Relaxed structures from a DFT study of the reaction N-H* + SiMe3(NMe2) → N-SiMe3* + HNMe2 (first ligand exchange) on α-cristobalite SiO2(101) with 4.9 NH2 per nm²

They can include metastable forms and reference structures, such as a clean host or a free molecule. Learned potentials proposed many of the starting structures, and made any amorphous part.

A slab (C3H32N8O56Si33), relaxed in r2SCAN+rVV10 with the first 40 atoms held:
132
Lattice="12.8567 0 0 -2.0524 12.6918 0 0 0 27.5" pbc="T T F"
H 7.08 2.814 6
H 3.353 5.987 6
H -0.375 9.16 6
H 8.755 12.333 6
H 1.73 0.184 6.474
H 10.859 3.357 6.474
H 7.132 6.53 6.474
H 3.405 9.703 6.474
O 5.86 1.102 7.332
O 2.133 4.275 7.332
O 11.262 7.448 7.332
O 7.535 10.621 7.332
Si 6.589 2.542 7.355
Si 2.862 5.715 7.355
Si -0.866 8.888 7.355
Si 8.264 12.061 7.355
Si 2.254 0.294 7.843
O 9.266 0.518 7.774
Si 11.383 3.467 7.843
O 5.539 3.691 7.774
Si 7.656 6.64 7.843
O 1.812 6.864 7.774
Si 3.929 9.813 7.843
O 10.942 10.037 7.774
O 0 2.816 7.898
O 9.129 5.989 7.898
O 5.402 9.162 7.898
O 1.675 12.335 7.898
Si 5.232 0.017 8.345
O 2.383 1.84 8.29
Si 1.505 3.19 8.345
O 11.512 5.013 8.29
Si 10.634 6.363 8.345
O 7.785 8.186 8.29
Si 6.907 9.536 8.345
O 4.058 11.358 8.29
O 7.806 2.577 8.414
O 4.078 5.75 8.414
O 0.351 8.923 8.414
O 9.48 12.096 8.414
Si 9.104 1.721 8.852
O 10.41 2.672 8.866
Si 5.374 4.892 8.851
O 6.681 5.843 8.866
Si 1.649 8.065 8.852
O 2.953 9.019 8.865
Si 10.778 11.239 8.851
O -0.774 12.192 8.866
O 5.267 0.655 9.823
O 1.544 3.826 9.826
O 10.673 6.989 9.83
O 6.938 10.174 9.824
O 5.153 4.323 10.348
O 8.899 1.165 10.355
O 1.449 7.495 10.351
O 10.577 10.671 10.351
Si 4.681 0.412 11.301
O 0.195 2.156 11.331
Si 0.957 3.582 11.303
O 9.319 5.3 11.32
Si 10.073 6.731 11.3
O 5.582 8.487 11.31
Si 6.345 9.913 11.297
O 1.858 11.681 11.33
O 3.651 1.601 11.662
O -0.074 4.771 11.661
O 9.038 7.919 11.655
O 5.3 11.088 11.665
Si 5.742 4.477 11.846
Si 9.473 1.314 11.86
O 7.212 3.823 11.928
Si 2.022 7.658 11.856
Si -1.708 10.828 11.857
O 10.955 0.689 11.958
O 3.495 7.014 11.976
O -0.229 10.194 11.967
O 9.557 2.855 12.35
O 5.856 6.024 12.303
O 2.131 9.208 12.303
O -1.607 12.376 12.317
O 5.893 0.44 12.371
Si 12.472 1.074 12.386
O 2.158 3.611 12.384
Si 8.712 4.242 12.392
O 11.262 6.756 12.396
Si 5.019 7.41 12.381
O 7.553 9.939 12.37
Si 1.29 10.591 12.384
Si 3.456 2.736 12.808
Si -0.275 5.906 12.805
Si 8.854 9.067 12.79
Si 5.127 12.239 12.798
O 8.507 0.475 12.853
O 4.77 3.685 12.876
O 1.029 6.867 12.865
O 10.164 10.019 12.859
N -0.184 1.734 13.949
N 8.784 4.944 13.942
H 8.862 5.962 13.935
N 5.246 8.075 13.935
N 1.5 11.246 13.947
H -0.392 2.722 14.074
H 5.044 9.061 14.077
H 1.3 12.233 14.08
N 3.206 2.014 14.331
N -0.516 5.188 14.334
N 8.615 8.334 14.315
N 4.874 11.526 14.328
H 6.97 2.384 14.505
H 2.235 1.918 14.609
H 7.637 8.218 14.56
H 3.895 11.406 14.567
H 12.318 1.207 14.735
H 11.387 5.144 14.667
H 4.954 7.536 14.736
H 1.156 10.714 14.733
H 8.592 1.943 15.032
H 3.789 2.291 15.104
H 0.125 5.4 15.082
H 9.142 8.692 15.097
H 5.385 11.91 15.108
H 5.828 5.164 15.161
C 7.72 2.55 15.283
Si 8.145 4.357 15.449
C 6.604 5.31 15.917
H 6.809 6.381 15.988
H 7.31 2.181 16.228
H 10.325 3.996 16.585
C 9.436 4.602 16.784
H 9.75 5.648 16.834
H 6.21 4.979 16.882
H 9.059 4.323 17.771

A slab (C3H32N8O56Si33), relaxed in r2SCAN+rVV10 with the first 40 atoms held:
132
Lattice="12.8567 0 0 -2.0524 12.6918 0 0 0 27.5" pbc="T T F"
H 7.08 2.814 6
H 3.353 5.987 6
H -0.375 9.16 6
H 8.755 12.333 6
H 1.73 0.184 6.474
H 10.859 3.357 6.474
H 7.132 6.53 6.474
H 3.405 9.703 6.474
O 5.86 1.102 7.332
O 2.133 4.275 7.332
O 11.262 7.448 7.332
O 7.535 10.621 7.332
Si 6.589 2.542 7.355
Si 2.862 5.715 7.355
Si -0.866 8.888 7.355
Si 8.264 12.061 7.355
Si 2.254 0.295 7.843
O 9.267 0.518 7.773
Si 11.383 3.467 7.843
O 5.539 3.691 7.773
Si 7.656 6.64 7.843
O 1.812 6.864 7.773
Si 3.929 9.813 7.843
O 10.941 10.037 7.773
O 0 2.816 7.898
O 9.129 5.989 7.898
O 5.402 9.162 7.898
O 1.675 12.335 7.898
Si 5.232 0.017 8.345
O 2.383 1.84 8.29
Si 1.505 3.19 8.345
O 11.512 5.013 8.29
Si 10.634 6.363 8.345
O 7.785 8.186 8.29
Si 6.907 9.536 8.345
O 4.058 11.358 8.29
O 7.806 2.577 8.414
O 4.078 5.75 8.414
O 0.351 8.923 8.414
O 9.481 12.096 8.414
Si 1.65 8.067 8.848
Si 9.103 1.719 8.852
O 10.408 2.673 8.866
Si 5.377 4.892 8.853
O 6.681 5.846 8.865
O 2.954 9.02 8.865
Si 10.778 11.238 8.852
O -0.774 12.192 8.865
O 5.272 0.649 9.824
O 1.525 3.827 9.828
O 10.661 7.006 9.819
O 6.939 10.169 9.826
O 1.449 7.497 10.345
O 8.902 1.152 10.352
O 5.179 4.328 10.355
O 10.577 10.672 10.353
Si 4.663 0.423 11.295
O 0.161 2.168 11.334
Si 0.933 3.59 11.306
O 9.29 5.352 11.329
Si 10.059 6.776 11.292
O 5.558 8.527 11.338
Si 6.336 9.945 11.3
O 1.828 11.7 11.334
O 3.643 1.632 11.618
O 9.029 7.969 11.636
O 5.315 11.148 11.637
O -0.099 4.776 11.677
Si 2.015 7.675 11.849
Si 9.464 1.323 11.859
Si 5.74 4.499 11.864
Si -1.716 10.836 11.861
O 10.937 0.678 11.988
O 7.214 3.859 11.995
O 3.484 7.024 11.984
O -0.242 10.194 11.986
O 9.579 2.877 12.295
O 5.847 6.052 12.305
O 2.126 9.226 12.292
O -1.608 12.388 12.306
O 5.858 0.448 12.383
Si 12.459 1.077 12.39
O 2.135 3.614 12.387
Si 8.739 4.259 12.389
O 11.266 6.812 12.362
Si 5.003 7.432 12.395
O 7.535 9.97 12.384
Si 1.277 10.604 12.391
Si 3.444 2.743 12.787
Si -0.297 5.938 12.798
Si 8.837 9.094 12.794
Si 5.111 12.271 12.795
O 8.469 0.54 12.871
O 4.745 3.708 12.872
O 1.016 6.889 12.851
O 10.147 10.047 12.869
N -0.181 1.734 13.955
N 8.975 4.912 13.951
N 5.211 8.086 13.958
N 1.493 11.253 13.955
H -0.38 2.722 14.08
H 8.792 5.904 14.081
H 5.023 9.077 14.086
H 1.324 12.248 14.081
N 3.206 1.964 14.288
N 8.59 8.347 14.308
N 4.86 11.524 14.307
N -0.545 5.306 14.357
H 2.232 1.846 14.548
H 11.332 5.057 14.494
H 7.616 8.238 14.569
H 3.886 11.42 14.573
H 12.313 1.212 14.74
H 8.618 4.392 14.739
H 4.851 7.561 14.743
H 1.125 10.737 14.741
H 2.542 5.707 14.761
H 3.759 2.264 15.075
H 9.147 8.651 15.091
H 5.428 11.805 15.09
H 0.723 8.158 15.235
H 2.186 4.202 15.6
C 2.091 5.288 15.664
Si 0.3 5.793 15.797
C 0.212 7.647 16.056
H -0.824 7.996 16.072
H 2.666 5.633 16.529
H 0.686 7.948 16.994
H -0.483 3.833 17.103
C -0.535 4.918 17.223
H 11.266 5.196 17.289
H -0.069 5.17 18.178
